Relaxed crystal structures

MgCd2ZnO4 (Imma), relaxed in r2SCAN:
{"group": "Imma", "cell": {"a": 6.327, "b": 6.345, "c": 8.975}, "sites": [["Mg", "4c", 0.25, 0.25, 0.25], ["Cd", "4a", 0, 0, 0], ["Cd", "4d", 0.25, 0.25, 0.75], ["Zn", "4b", 0, 0, 0.5], ["O", "8h", 0, 0.0206, 0.2577], ["O", "8i", 0.2314, 0.25, 0.4894]]}

Cs2MgSnTe4 (I-42m), relaxed in r2SCAN:
{"group": "I-42m", "cell": {"a": 9.277, "c": 7.491}, "sites": [["Cs", "4c", 0, 0.5, 0], ["Mg", "2a", 0, 0, 0], ["Sn", "2b", 0, 0, 0.5], ["Te", "8i", 0.1607, 0.1607, 0.2581]]}

Tl2MgSiTe4 (I-42m), relaxed in r2SCAN:
{"group": "I-42m", "cell": {"a": 8.6, "c": 7.015}, "sites": [["Tl", "4c", 0, 0.5, 0], ["Mg", "2a", 0, 0, 0], ["Si", "2b", 0, 0, 0.5], ["Te", "8i", 0.1661, 0.1661, 0.28]]}

Rb2MgSiTe4 (I-42m), relaxed in r2SCAN:
{"group": "I-42m", "cell": {"a": 8.897, "c": 7.182}, "sites": [["Rb", "4c", 0, 0.5, 0], ["Mg", "2a", 0, 0, 0], ["Si", "2b", 0, 0, 0.5], ["Te", "8i", 0.1585, 0.1585, 0.2798]]}

Tl2MgSnS4 (I-42m), relaxed in r2SCAN:
{"group": "I-42m", "cell": {"a": 7.91, "c": 6.567}, "sites": [["Tl", "4c", 0, 0.5, 0], ["Mg", "2a", 0, 0, 0], ["Sn", "2b", 0, 0, 0.5], ["S", "8i", 0.1632, 0.1632, 0.2591]]}
